Relaxed point defects in YTiSbO6 (Pna21)

Each is one defect in a periodic cell, named by the atoms that it adds and removes. Nearby atoms may have rearranged, and its site needn't be the most stable one. Unless it was free, the lattice is the bulk crystal's, which may come from another functional.

One Y vacancy (O48Sb8Ti8Y7, charge -3), loosely relaxed in r2SCAN:
71
Lattice="0 5.2248 -7.3711 0 -5.2248 -7.3711 -10.9609 0 0" pbc="T T T"
O -1.571 0.347 -12.896
O -9.708 0.965 -12.916
O -2.258 -2.012 -11.544
O -7.846 -0.666 -11.525
O -10.689 -1.283 -11.383
O -5.224 -1.384 -11.302
Ti -7.018 -2.221 -11.093
Sb -9.46 0.257 -11.11
Sb -3.961 2.357 -11.093
Ti -1.61 -0.288 -11.034
O -0.25 1.223 -10.751
O -3.132 0.621 -10.575
O -5.685 1.47 -10.619
O -8.636 1.967 -10.56
O -1.263 -0.931 -9.252
Y -10.426 -2.397 -9.216
O -3.836 -2.239 -9.207
O -6.811 -1.657 -9.217
O -9.423 -0.332 -9.21
Y -5.004 -0.255 -9.221
Y -10.432 2.845 -9.202
O -3.826 2.967 -9.215
O -6.811 3.559 -9.221
O -3.221 -4.641 -7.865
O -3.241 0.6 -7.862
O -5.719 -3.829 -7.808
O -8.697 -3.229 -7.833
O -8.698 1.979 -7.846
O -0.316 -3.929 -7.693
O -5.791 1.292 -7.67
O -0.32 1.292 -7.69
Sb -6.978 -2.403 -7.409
Sb -1.55 -0.254 -7.434
Sb -6.982 2.87 -7.395
Sb -1.533 4.979 -7.418
Ti -9.353 -4.97 -7.313
Ti -3.944 -2.94 -7.283
Ti -9.354 0.259 -7.338
Ti -3.915 2.378 -7.327
O -5.25 -1.384 -7.072
O -10.732 -1.213 -7.076
O -5.207 3.748 -7.137
O -10.744 4.009 -7.06
O -2.321 -1.975 -6.899
O -7.832 -0.635 -6.901
O -2.317 3.239 -6.874
O -7.942 4.504 -6.905
O -9.68 0.926 -5.551
O -4.086 -3.432 -5.55
O -7.068 -2.809 -5.504
Y -0.528 -2.816 -5.533
Y -5.977 0.207 -5.499
O -1.565 0.334 -5.528
O -4.163 1.664 -5.534
O -7.06 2.224 -5.529
Y -0.502 2.372 -5.526
O -2.227 -1.999 -4.137
O -7.704 -0.595 -4.136
O -10.633 -1.278 -4.002
O -5.153 -1.312 -3.977
Ti -7.028 -2.441 -3.704
Sb -9.381 0.261 -3.724
Sb -3.974 2.358 -3.7
Ti -1.574 -0.266 -3.649
O -0.219 1.217 -3.391
O -5.684 1.34 -3.382
O -3.099 0.633 -3.187
O -8.609 1.992 -3.202
O -1.262 -0.937 -1.86
O -9.415 -0.326 -1.834
Y -5.023 -0.256 -1.811

One Y vacancy (O48Sb8Ti8Y7, charge -2, atomic moments summing to 0.8 μB), loosely relaxed in r2SCAN:
71
Lattice="0 5.2248 -7.3711 0 -5.2248 -7.3711 -10.9609 0 0" pbc="T T T"
O -1.577 0.353 -12.895
O -9.697 0.955 -12.914
O -2.257 -2.01 -11.544
O -7.832 -0.67 -11.514
O -10.691 -1.285 -11.378
O -5.223 -1.386 -11.288
Ti -7.032 -2.246 -11.105
Sb -9.46 0.249 -11.107
Sb -3.935 2.368 -11.101
Ti -1.61 -0.282 -11.035
O -0.246 1.22 -10.751
O -3.142 0.625 -10.575
O -5.687 1.483 -10.619
O -8.632 1.965 -10.562
Y -10.438 -2.395 -9.214
O -3.839 -2.243 -9.205
O -6.812 -1.662 -9.219
O -1.273 -0.926 -9.249
O -9.413 -0.338 -9.207
Y -4.991 -0.25 -9.213
Y -10.445 2.846 -9.202
O -3.826 2.958 -9.219
O -6.802 3.547 -9.227
O -3.228 -4.63 -7.861
O -3.243 0.599 -7.856
O -5.733 -3.815 -7.817
O -8.703 -3.226 -7.833
O -8.702 1.981 -7.849
O -0.314 -3.928 -7.69
O -5.793 1.292 -7.673
O -0.316 1.294 -7.685
Sb -7.005 -2.382 -7.406
Sb -1.544 -0.248 -7.431
Sb -6.993 2.861 -7.387
Sb -1.533 4.985 -7.416
Ti -9.355 -4.974 -7.314
Ti -3.925 -2.923 -7.286
Ti -9.363 0.261 -7.338
Ti -3.901 2.366 -7.326
O -5.218 3.749 -7.162
O -5.258 -1.391 -7.073
O -10.734 -1.21 -7.076
O -10.746 4.012 -7.061
O -2.326 -1.974 -6.898
O -7.83 -0.629 -6.888
O -2.324 3.244 -6.876
O -7.93 4.506 -6.906
O -4.105 -3.444 -5.551
O -7.077 -2.824 -5.507
Y -0.51 -2.821 -5.532
Y -5.963 0.209 -5.499
O -1.568 0.337 -5.528
O -9.673 0.923 -5.548
O -4.167 1.672 -5.539
O -7.059 2.216 -5.525
Y -0.497 2.377 -5.526
O -2.216 -2 -4.148
O -7.701 -0.606 -4.126
O -10.633 -1.278 -4
O -5.151 -1.32 -3.982
Ti -7.048 -2.429 -3.707
Ti -1.568 -0.261 -3.65
Sb -9.388 0.259 -3.721
Sb -3.964 2.355 -3.705
O -0.22 1.216 -3.391
O -5.679 1.34 -3.379
O -3.102 0.631 -3.188
O -8.607 1.987 -3.199
O -1.272 -0.931 -1.86
O -9.408 -0.331 -1.834
Y -4.998 -0.255 -1.827

One Ti vacancy (O48Sb8Ti7Y8, charge -4), loosely relaxed in r2SCAN:
71
Lattice="0 5.2248 -7.3711 0 -5.2248 -7.3711 -10.9609 0 0" pbc="T T T"
O -1.603 0.329 -12.919
O -9.74 0.905 -12.932
Y -6.024 0.341 -12.811
O -2.232 -2.01 -11.548
O -7.733 -0.63 -11.513
O -10.633 -1.261 -11.374
O -5.169 -1.342 -11.368
Ti -7.076 -2.364 -11.05
Sb -9.405 0.3 -11.07
Sb -4.02 2.391 -11.095
Ti -1.588 -0.239 -11.026
O -0.328 1.2 -10.77
O -5.56 1.266 -10.758
O -3.072 0.669 -10.557
O -8.799 1.967 -10.494
Y -10.376 2.813 -9.254
Y -10.477 -2.401 -9.226
O -3.863 -2.232 -9.221
O -6.772 -1.689 -9.234
O -1.295 -0.953 -9.233
O -9.419 -0.399 -9.175
Y -4.986 -0.207 -9.223
O -3.899 2.931 -9.166
O -6.775 3.665 -9.105
O -3.233 -4.636 -7.872
O -8.753 -3.238 -7.914
O -5.722 -3.908 -7.766
O -3.236 0.597 -7.844
O -8.712 1.98 -7.785
O -0.342 -3.932 -7.693
O -0.316 1.286 -7.709
O -5.769 1.312 -7.649
Ti -3.919 -2.892 -7.358
Sb -7.019 -2.414 -7.438
Sb -1.54 -0.245 -7.422
Sb -6.992 2.869 -7.427
Sb -1.54 4.965 -7.435
Ti -9.367 -4.964 -7.325
Ti -9.362 0.252 -7.336
Ti -3.932 2.362 -7.303
O -5.244 -1.424 -7.09
O -10.758 -1.228 -7.053
O -10.743 4.006 -7.069
O -5.199 3.817 -6.96
O -2.347 -1.981 -6.886
O -7.83 -0.643 -6.916
O -2.33 3.227 -6.875
O -7.864 4.594 -6.807
O -7.105 -3.037 -5.67
O -4.151 -3.526 -5.574
O -9.725 0.933 -5.564
Y -0.516 -2.853 -5.51
O -1.585 0.352 -5.534
O -4.179 1.639 -5.527
O -7.051 2.273 -5.525
Y -0.487 2.388 -5.52
Y -6.031 0.1 -5.436
O -7.674 -0.38 -4.156
O -2.239 -2.025 -4.148
O -10.681 -1.265 -4.022
O -4.883 -1.155 -4.028
Ti -1.575 -0.294 -3.656
Sb -9.375 0.23 -3.743
Sb -3.937 2.368 -3.731
O -0.203 1.205 -3.397
O -5.682 1.42 -3.362
O -3.034 0.702 -3.17
O -8.661 2.053 -3.205
O -1.288 -0.958 -1.869
Y -5.079 -0.3 -1.884
O -9.432 -0.319 -1.825

One Ti vacancy (O48Sb8Ti7Y8, charge -3, atomic moments summing to 0.8 μB), loosely relaxed in r2SCAN:
71
Lattice="0 5.2248 -7.3711 0 -5.2248 -7.3711 -10.9609 0 0" pbc="T T T"
O -1.582 0.344 -12.901
O -9.699 0.955 -12.898
Y -6.014 0.343 -12.819
O -2.242 -1.999 -11.543
O -7.73 -0.615 -11.51
O -10.653 -1.3 -11.387
O -5.185 -1.347 -11.369
Sb -9.431 0.229 -11.098
Sb -4.016 2.394 -11.094
Ti -7.065 -2.374 -11.048
Ti -1.591 -0.25 -11.024
O -0.246 1.199 -10.755
O -5.554 1.265 -10.757
O -3.053 0.677 -10.552
O -8.688 2.001 -10.53
Y -10.479 -2.409 -9.223
O -3.864 -2.23 -9.224
O -6.783 -1.689 -9.238
O -1.283 -0.949 -9.237
O -9.406 -0.364 -9.212
Y -4.99 -0.209 -9.219
Y -10.457 2.848 -9.204
O -3.897 2.935 -9.164
O -6.794 3.63 -9.122
O -3.235 -4.631 -7.868
O -8.757 -3.237 -7.91
O -8.719 1.978 -7.879
O -5.724 -3.906 -7.765
O -3.24 0.601 -7.842
O -0.33 -3.933 -7.677
O -0.334 1.29 -7.702
O -5.774 1.309 -7.647
Ti -3.927 -2.89 -7.36
Sb -7.019 -2.412 -7.441
Sb -1.55 -0.251 -7.427
Sb -6.999 2.86 -7.419
Sb -1.551 4.975 -7.418
Ti -9.37 -4.957 -7.335
Ti -9.377 0.25 -7.325
Ti -3.939 2.361 -7.305
O -5.249 -1.424 -7.09
O -10.744 -1.217 -7.07
O -10.748 4.011 -7.056
O -5.222 3.819 -6.977
O -2.339 -1.984 -6.888
O -7.844 -0.64 -6.925
O -2.34 3.239 -6.865
O -7.877 4.588 -6.813
O -7.106 -3.028 -5.665
O -4.143 -3.523 -5.572
O -9.713 0.945 -5.578
Y -0.523 -2.834 -5.515
O -1.573 0.326 -5.528
O -4.177 1.646 -5.524
O -7.083 2.263 -5.526
Y -0.515 2.374 -5.525
Y -6.029 0.093 -5.438
O -7.682 -0.402 -4.155
O -2.219 -2.033 -4.13
O -10.634 -1.299 -3.998
O -4.881 -1.154 -4.027
Ti -1.586 -0.289 -3.651
Sb -9.371 0.235 -3.743
Sb -3.947 2.368 -3.728
O -0.201 1.188 -3.399
O -5.693 1.418 -3.361
O -3.04 0.698 -3.168
O -8.663 2.052 -3.202
O -1.288 -0.945 -1.855
Y -5.086 -0.307 -1.882
O -9.429 -0.322 -1.815

One Sb vacancy (O48Sb7Ti8Y8, charge -5), loosely relaxed in r2SCAN:
71
Lattice="0 5.2248 -7.3711 0 -5.2248 -7.3711 -10.9609 0 0" pbc="T T T"
Y -6.028 0.129 -12.97
O -1.587 0.326 -12.881
O -9.742 0.93 -12.903
O -2.263 -2.01 -11.524
O -7.743 -0.606 -11.52
O -10.675 -1.297 -11.395
O -5.181 -1.33 -11.346
Ti -7.085 -2.393 -11.069
Sb -9.43 0.239 -11.105
Sb -3.98 2.365 -11.12
Ti -1.59 -0.275 -11.016
O -0.25 1.199 -10.732
O -5.698 1.388 -10.748
O -3.126 0.633 -10.578
O -8.657 1.974 -10.586
O -6.773 3.63 -9.352
O -1.286 -0.974 -9.252
Y -10.466 -2.417 -9.175
O -3.853 -2.241 -9.199
O -6.734 -1.677 -9.179
O -9.412 -0.402 -9.238
Y -10.405 2.838 -9.188
O -3.893 2.963 -9.249
Y -4.978 -0.213 -9.146
O -3.177 -4.574 -7.889
O -3.181 0.559 -7.866
O -8.831 1.947 -7.929
O -8.745 -3.177 -7.824
O -5.743 -3.876 -7.705
O -0.375 -3.938 -7.685
O -5.577 1.283 -7.65
O -0.318 1.263 -7.702
Sb -7.017 -2.358 -7.389
Sb -1.534 -0.26 -7.422
Ti -9.321 0.396 -7.397
Sb -1.538 4.93 -7.411
Ti -9.284 -4.992 -7.326
Ti -3.906 -2.895 -7.333
Ti -4.149 2.398 -7.325
O -10.785 -1.251 -7.071
O -10.705 4 -7.069
O -5.21 -1.422 -7.039
O -4.955 3.988 -7.021
O -2.354 -1.997 -6.856
O -7.771 -0.592 -6.912
O -2.269 3.2 -6.901
O -7.777 4.83 -6.876
O -4.172 -3.595 -5.552
O -7.029 -2.99 -5.553
Y -6.021 0.323 -5.593
Y -0.535 2.383 -5.559
Y -0.509 -2.851 -5.548
O -1.575 0.322 -5.509
O -9.713 0.965 -5.541
O -4.173 1.675 -5.497
O -7.09 2.197 -5.316
O -2.253 -2.025 -4.171
O -7.772 -0.603 -4.241
O -5.151 -1.308 -4.063
O -10.665 -1.292 -4.02
Sb -9.432 0.255 -3.754
Sb -3.972 2.36 -3.697
Ti -1.591 -0.275 -3.648
Ti -7.045 -2.3 -3.533
O -0.261 1.206 -3.383
O -5.669 1.371 -3.291
O -3.11 0.633 -3.18
O -8.68 1.98 -3.134
O -1.27 -0.944 -1.879
O -9.403 -0.332 -1.873
Y -5.055 -0.301 -1.773

One Sb vacancy (O48Sb7Ti8Y8, charge -4, atomic moments summing to 0.8 μB), loosely relaxed in r2SCAN:
71
Lattice="0 5.2248 -7.3711 0 -5.2248 -7.3711 -10.9609 0 0" pbc="T T T"
Y -6.039 0.153 -12.962
O -1.588 0.337 -12.887
O -9.732 0.932 -12.901
O -2.258 -2.013 -11.534
O -7.744 -0.613 -11.528
O -10.679 -1.295 -11.383
O -5.174 -1.345 -11.366
Ti -7.093 -2.405 -11.091
Sb -9.435 0.24 -11.101
Sb -3.97 2.361 -11.119
Ti -1.582 -0.271 -11.024
O -0.252 1.198 -10.735
O -5.692 1.372 -10.747
O -3.131 0.629 -10.584
O -8.654 1.967 -10.573
O -6.743 3.569 -9.322
Y -10.478 -2.403 -9.174
O -3.86 -2.264 -9.22
O -6.742 -1.682 -9.2
O -1.32 -0.952 -9.244
O -9.413 -0.4 -9.234
Y -4.972 -0.28 -9.242
Y -10.419 2.835 -9.186
O -3.883 2.963 -9.236
O -3.19 -4.589 -7.876
O -3.255 0.577 -7.874
O -8.853 1.942 -7.911
O -8.741 -3.165 -7.824
O -5.747 -3.871 -7.709
O -0.371 -3.908 -7.684
O -0.358 1.276 -7.695
O -5.537 1.259 -7.645
Sb -7.014 -2.342 -7.394
Sb -1.565 -0.253 -7.413
Ti -9.337 0.382 -7.391
Sb -1.513 4.968 -7.416
Ti -9.276 -4.984 -7.326
Ti -3.918 -2.898 -7.335
Ti -3.99 2.494 -7.311
O -5.212 -1.394 -7.064
O -10.806 -1.235 -7.07
O -10.708 4.013 -7.063
O -4.955 3.961 -7.024
O -2.379 -1.983 -6.857
O -7.762 -0.575 -6.905
O -2.256 3.223 -6.89
O -7.766 4.83 -6.884
O -4.18 -3.585 -5.554
O -7.025 -2.971 -5.548
Y -0.5 -2.839 -5.543
Y -6.032 0.269 -5.524
O -1.6 0.339 -5.51
O -9.712 0.95 -5.534
O -4.169 1.672 -5.532
Y -0.506 2.379 -5.544
O -7.072 2.178 -5.343
O -2.249 -2.026 -4.167
O -7.766 -0.607 -4.201
O -10.668 -1.292 -4.012
O -5.147 -1.316 -4.042
Sb -9.441 0.25 -3.741
Sb -3.958 2.338 -3.722
Ti -1.587 -0.275 -3.646
Ti -7.048 -2.321 -3.52
O -0.266 1.206 -3.379
O -5.671 1.361 -3.315
O -3.121 0.618 -3.183
O -8.68 1.979 -3.144
O -1.281 -0.94 -1.869
O -9.401 -0.336 -1.863
Y -5.063 -0.296 -1.791

One interstitial O atom (O49Sb8Ti8Y8, charge -2), loosely relaxed in r2SCAN:
73
Lattice="0 5.2248 -7.3711 0 -5.2248 -7.3711 -10.9609 0 0" pbc="T T T"
Y -5.907 0.303 -12.876
O -1.608 0.393 -12.877
O -9.697 0.967 -12.901
O -7.686 -0.599 -11.556
O -2.221 -1.981 -11.547
O -10.673 -1.267 -11.404
O -5.17 -1.309 -11.364
Sb -9.415 0.234 -11.123
Sb -3.921 2.401 -11.065
Ti -7.053 -2.363 -11.028
Ti -1.58 -0.22 -11.039
O -0.211 1.229 -10.739
O -5.683 1.43 -10.71
O -8.605 1.982 -10.601
O -3.136 0.662 -10.544
O -9.393 -0.419 -9.262
Y -10.554 -2.384 -9.234
O -3.788 -2.16 -9.233
O -6.765 -1.755 -9.218
O -1.301 -0.866 -9.24
Y -5.022 -0.244 -9.177
Y -10.42 2.871 -9.166
O -3.895 2.985 -9.17
O -6.803 3.557 -9.169
O -8.609 1.726 -8.023
O -8.946 -2.983 -7.88
O -3.219 -4.588 -7.844
O -5.485 -3.739 -7.804
O -3.245 0.645 -7.839
O -0.332 -3.914 -7.679
O -5.777 1.329 -7.666
O -0.31 1.339 -7.697
Sb -7.086 -2.57 -7.429
Sb -1.524 -0.183 -7.419
Ti -9.303 0.145 -7.367
Sb -7.09 2.794 -7.363
Sb -1.551 5.011 -7.421
Ti -9.276 -4.934 -7.317
Ti -3.876 -2.787 -7.349
Ti -3.929 2.358 -7.304
O -7.453 -4.585 -7.08
O -5.222 -1.382 -7.093
O -10.768 -1.176 -7.075
O -10.863 4.028 -7.092
O -5.348 3.836 -7.02
O -2.299 -1.906 -6.863
O -7.775 -0.721 -6.883
O -2.423 3.294 -6.854
O -8.543 3.863 -6.748
O -9.636 0.908 -5.582
Y -0.44 2.41 -5.564
O -4.145 -3.48 -5.518
Y -0.481 -2.816 -5.544
Y -5.956 0.141 -5.529
O -1.577 0.399 -5.523
O -4.183 1.674 -5.522
O -7.003 2.146 -5.473
O -6.893 -2.781 -5.444
O -2.227 -1.976 -4.157
O -7.696 -0.58 -4.123
O -10.638 -1.28 -4.003
O -5.13 -1.278 -3.922
Sb -9.413 0.257 -3.747
Sb -3.925 2.396 -3.718
Ti -7.051 -2.33 -3.604
Ti -1.574 -0.234 -3.649
O -0.218 1.223 -3.418
O -5.665 1.416 -3.341
O -3.107 0.671 -3.172
O -8.626 2.001 -3.221
O -1.304 -0.916 -1.886
O -9.385 -0.305 -1.86
Y -4.993 -0.218 -1.791

One interstitial Y atom (O48Sb8Ti8Y9, charge +3), loosely relaxed in r2SCAN:
73
Lattice="0 5.2248 -7.3711 0 -5.2248 -7.3711 -10.9609 0 0" pbc="T T T"
Y -5.982 0.254 -12.917
O -1.584 0.401 -12.899
O -9.656 0.888 -12.935
O -7.833 -0.646 -11.576
O -2.319 -1.905 -11.524
O -10.622 -1.267 -11.424
O -5.241 -1.305 -11.354
Sb -3.997 2.41 -11.132
Ti -1.643 -0.166 -11.042
Sb -9.452 0.376 -11.049
Ti -6.951 -2.324 -10.869
O -0.255 1.262 -10.755
O -5.753 1.441 -10.779
O -3.184 0.67 -10.581
O -8.637 2.063 -10.517
Y -10.524 -2.342 -9.279
O -1.301 -0.906 -9.284
O -6.785 3.644 -9.311
O -3.949 -2.241 -9.216
O -6.812 -1.601 -9.206
O -9.401 -0.278 -9.203
Y -4.964 -0.177 -9.222
Y -10.516 2.881 -9.172
O -3.937 2.979 -9.233
O -3.23 -4.573 -7.859
O -8.703 -3.133 -7.929
O -3.246 0.638 -7.857
O -5.819 -3.862 -7.696
O -0.261 -3.928 -7.697
O -5.765 1.336 -7.72
O -0.37 1.296 -7.679
O -8.739 2.098 -7.737
Sb -6.925 2.883 -7.566
Ti -9.392 -4.779 -7.45
Sb -1.567 -0.263 -7.466
Sb -7.004 -2.318 -7.38
Ti -9.418 0.241 -7.363
Ti -3.902 2.377 -7.389
Sb -1.542 5.027 -7.401
Ti -3.901 -2.856 -7.344
O -5.268 -1.359 -7.066
O -10.731 -1.187 -7.095
O -5.252 3.872 -7.12
O -10.748 3.979 -7.017
O -2.323 -2.004 -6.924
O -7.856 -0.585 -6.883
O -2.403 3.318 -6.902
O -7.885 4.572 -6.93
O -4.218 -3.52 -5.568
O -9.783 1.047 -5.562
O -4.175 1.749 -5.551
O -7.051 2.357 -5.596
Y -9.096 3.205 -5.576
O -7.128 -2.953 -5.531
Y -0.504 -2.789 -5.528
O -1.656 0.222 -5.54
Y -5.962 0.284 -5.543
Y -0.951 2.253 -5.521
O -7.778 -0.554 -4.219
O -2.263 -2.02 -4.146
O -10.688 -1.266 -3.994
O -5.216 -1.281 -4.035
Sb -9.481 0.263 -3.758
Ti -7.086 -2.282 -3.711
Sb -3.964 2.409 -3.723
Ti -1.635 -0.3 -3.618
O -0.294 1.226 -3.41
O -5.736 1.429 -3.384
O -8.657 2.067 -3.371
O -3.152 0.671 -3.216
O -9.411 -0.263 -1.853
O -1.306 -0.906 -1.833
Y -4.961 -0.173 -1.847

One interstitial Ti atom (O48Sb8Ti9Y8, charge +4), loosely relaxed in r2SCAN:
73
Lattice="0 5.2248 -7.3711 0 -5.2248 -7.3711 -10.9609 0 0" pbc="T T T"
Y -5.962 0.225 -12.895
O -1.595 0.207 -12.895
O -9.678 1.224 -12.905
O -7.782 -0.597 -11.596
O -2.24 -2.05 -11.48
O -10.655 -1.282 -11.366
O -5.215 -1.304 -11.383
Ti -7.086 -2.327 -11.07
Sb -9.455 0.25 -11.103
Sb -3.939 2.376 -11.087
Ti -1.611 -0.318 -10.99
O -0.263 1.197 -10.76
O -5.72 1.394 -10.759
O -8.603 2.009 -10.678
O -3.129 0.639 -10.573
O -6.804 -1.586 -9.295
Y -10.473 2.806 -9.257
Y -10.477 -2.386 -9.167
O -3.942 -2.273 -9.204
O -1.251 -0.945 -9.164
O -9.392 -0.304 -9.197
Y -4.962 -0.197 -9.203
O -3.938 2.95 -9.204
O -6.815 3.602 -9.191
O -8.688 2.013 -7.904
O -3.224 -4.618 -7.847
O -3.236 0.619 -7.835
O -0.326 -3.971 -7.679
O -5.765 -3.927 -7.679
O -8.735 -3.145 -7.694
O -0.248 1.225 -7.665
O -5.828 1.316 -7.673
Sb -6.924 -2.384 -7.574
Sb -1.54 4.937 -7.458
Ti -9.408 -5.013 -7.401
Ti -3.885 -2.889 -7.366
Sb -1.56 -0.235 -7.385
Ti -9.409 0.362 -7.396
Sb -7.012 2.864 -7.363
Ti -3.887 2.353 -7.327
O -5.277 -1.396 -7.086
O -5.267 3.822 -7.055
O -10.697 4.018 -7.074
O -2.369 -1.955 -6.888
O -10.587 -1.35 -6.906
O -2.298 3.197 -6.923
O -7.86 4.61 -6.879
O -7.972 -0.815 -6.805
O -7.188 -2.908 -5.576
Ti -8.966 -2.111 -5.579
O -9.624 0.959 -5.555
O -4.19 -3.505 -5.539
Y -0.854 -2.953 -5.515
Y -5.936 0.228 -5.528
O -1.549 0.335 -5.511
O -4.186 1.686 -5.545
O -7.103 2.238 -5.508
Y -0.491 2.408 -5.511
O -7.861 -0.782 -4.304
O -10.347 -1.456 -4.242
O -2.286 -1.932 -4.136
O -5.233 -1.345 -3.973
Sb -9.422 0.303 -3.729
Sb -3.993 2.404 -3.739
Ti -1.692 -0.179 -3.64
Ti -6.938 -2.367 -3.47
O -0.227 1.154 -3.393
O -5.744 1.411 -3.388
O -3.203 0.645 -3.182
O -8.601 1.971 -3.119
O -1.241 -0.946 -1.923
O -9.382 -0.337 -1.856
Y -4.968 -0.214 -1.824

One interstitial Ti atom (O48Sb8Ti9Y8, charge +3, atomic moments summing to 0.9 μB), loosely relaxed in r2SCAN:
73
Lattice="0 5.2248 -7.3711 0 -5.2248 -7.3711 -10.9609 0 0" pbc="T T T"
Y -5.972 0.226 -12.899
O -1.605 0.227 -12.896
O -9.692 1.128 -12.901
O -7.768 -0.61 -11.578
O -2.247 -2.043 -11.494
O -10.661 -1.289 -11.366
O -5.207 -1.314 -11.384
Ti -7.081 -2.335 -11.061
Sb -9.452 0.242 -11.107
Sb -3.94 2.371 -11.095
Ti -1.607 -0.309 -10.997
O -0.264 1.196 -10.751
O -5.717 1.388 -10.757
O -8.613 2.009 -10.679
O -3.135 0.635 -10.573
O -6.782 -1.62 -9.282
Y -10.48 -2.379 -9.175
O -3.93 -2.282 -9.212
O -1.269 -0.943 -9.182
O -9.394 -0.309 -9.203
Y -4.958 -0.209 -9.207
Y -10.458 2.815 -9.243
O -3.934 2.948 -9.211
O -6.811 3.587 -9.207
O -3.224 -4.623 -7.854
O -8.698 2.016 -7.897
O -3.234 0.617 -7.84
O -0.331 -3.954 -7.677
O -5.76 -3.934 -7.689
O -8.75 -3.123 -7.677
O -5.82 1.311 -7.68
O -0.268 1.256 -7.672
Sb -6.919 -2.39 -7.538
Sb -1.536 4.946 -7.454
Ti -9.407 -4.998 -7.36
Ti -3.872 -2.886 -7.363
Sb -1.547 -0.232 -7.395
Ti -9.415 0.328 -7.361
Sb -7.02 2.853 -7.376
Ti -3.893 2.348 -7.332
O -5.245 -1.4 -7.091
O -5.272 3.815 -7.062
O -10.707 4.022 -7.066
O -10.643 -1.281 -6.961
O -2.359 -1.958 -6.887
O -2.316 3.21 -6.919
O -7.854 4.601 -6.878
O -7.914 -0.776 -6.831
O -7.144 -2.936 -5.575
Ti -8.989 -2.081 -5.591
O -4.188 -3.516 -5.545
Y -0.788 -2.941 -5.507
Y -5.952 0.219 -5.532
O -1.557 0.339 -5.513
O -9.636 0.981 -5.542
O -4.19 1.676 -5.55
O -7.093 2.238 -5.51
Y -0.499 2.409 -5.516
O -7.87 -0.766 -4.295
O -10.412 -1.403 -4.186
O -2.28 -1.948 -4.143
O -5.225 -1.344 -3.981
Sb -9.436 0.301 -3.712
Sb -3.986 2.389 -3.743
Ti -1.669 -0.196 -3.646
Ti -6.952 -2.376 -3.502
O -0.241 1.177 -3.385
O -5.737 1.398 -3.391
O -3.188 0.633 -3.191
O -8.606 1.979 -3.119
O -1.243 -0.944 -1.914
O -9.381 -0.312 -1.832
Y -4.968 -0.222 -1.829

One interstitial Sb atom (O48Sb9Ti8Y8, charge +5), loosely relaxed in r2SCAN:
73
Lattice="0 5.2248 -7.3711 0 -5.2248 -7.3711 -10.9609 0 0" pbc="T T T"
Y -5.932 0.227 -12.88
O -1.578 0.16 -12.88
O -9.691 1.21 -12.888
O -7.767 -0.591 -11.585
O -2.219 -2.061 -11.445
O -5.201 -1.305 -11.375
O -10.637 -1.287 -11.332
Ti -7.062 -2.319 -11.068
Sb -9.436 0.238 -11.062
Sb -3.924 2.381 -11.067
Ti -1.596 -0.332 -10.959
O -0.247 1.188 -10.741
O -5.706 1.392 -10.738
O -8.591 2.005 -10.655
O -3.105 0.644 -10.562
O -6.791 -1.565 -9.295
Y -10.479 2.809 -9.256
O -3.928 -2.274 -9.192
O -9.377 -0.309 -9.159
Y -4.944 -0.191 -9.196
O -3.925 2.957 -9.189
O -6.798 3.615 -9.162
Y -10.475 -2.395 -9.145
O -1.225 -0.942 -9.124
O -8.67 2.039 -7.898
O -3.201 -4.617 -7.831
O -3.245 0.627 -7.83
O -0.31 -3.988 -7.66
O -5.736 -3.932 -7.667
O -8.704 -3.141 -7.663
O -5.817 1.325 -7.66
Sb -6.876 -2.386 -7.595
O -0.225 1.207 -7.648
Sb -1.527 4.921 -7.452
Ti -9.399 -5.051 -7.4
Ti -3.864 -2.888 -7.36
Sb -1.586 -0.214 -7.369
Ti -9.391 0.428 -7.402
Ti -3.88 2.369 -7.313
Sb -6.983 2.875 -7.334
O -5.249 -1.393 -7.083
O -10.671 4.001 -7.068
O -5.243 3.831 -7.033
O -2.35 -1.947 -6.876
O -2.269 3.177 -6.92
O -7.84 4.612 -6.859
O -10.533 -1.418 -6.847
O -7.932 -0.791 -6.809
O -7.163 -2.901 -5.573
Sb -8.987 -2.093 -5.614
O -4.164 -3.496 -5.522
Y -0.913 -3.005 -5.495
Y -5.901 0.233 -5.518
O -1.533 0.345 -5.502
O -9.612 0.937 -5.539
O -4.166 1.691 -5.534
O -7.1 2.229 -5.493
Y -0.484 2.421 -5.487
O -7.867 -0.786 -4.287
O -10.358 -1.448 -4.206
O -2.277 -1.921 -4.122
O -5.235 -1.349 -3.953
Sb -9.402 0.339 -3.698
Sb -3.979 2.403 -3.728
Ti -1.682 -0.174 -3.631
Ti -6.905 -2.377 -3.414
O -0.212 1.161 -3.375
O -5.732 1.415 -3.374
O -3.191 0.643 -3.172
O -8.585 1.993 -3.087
O -1.222 -0.945 -1.919
O -9.358 -0.338 -1.845
Y -4.943 -0.206 -1.815
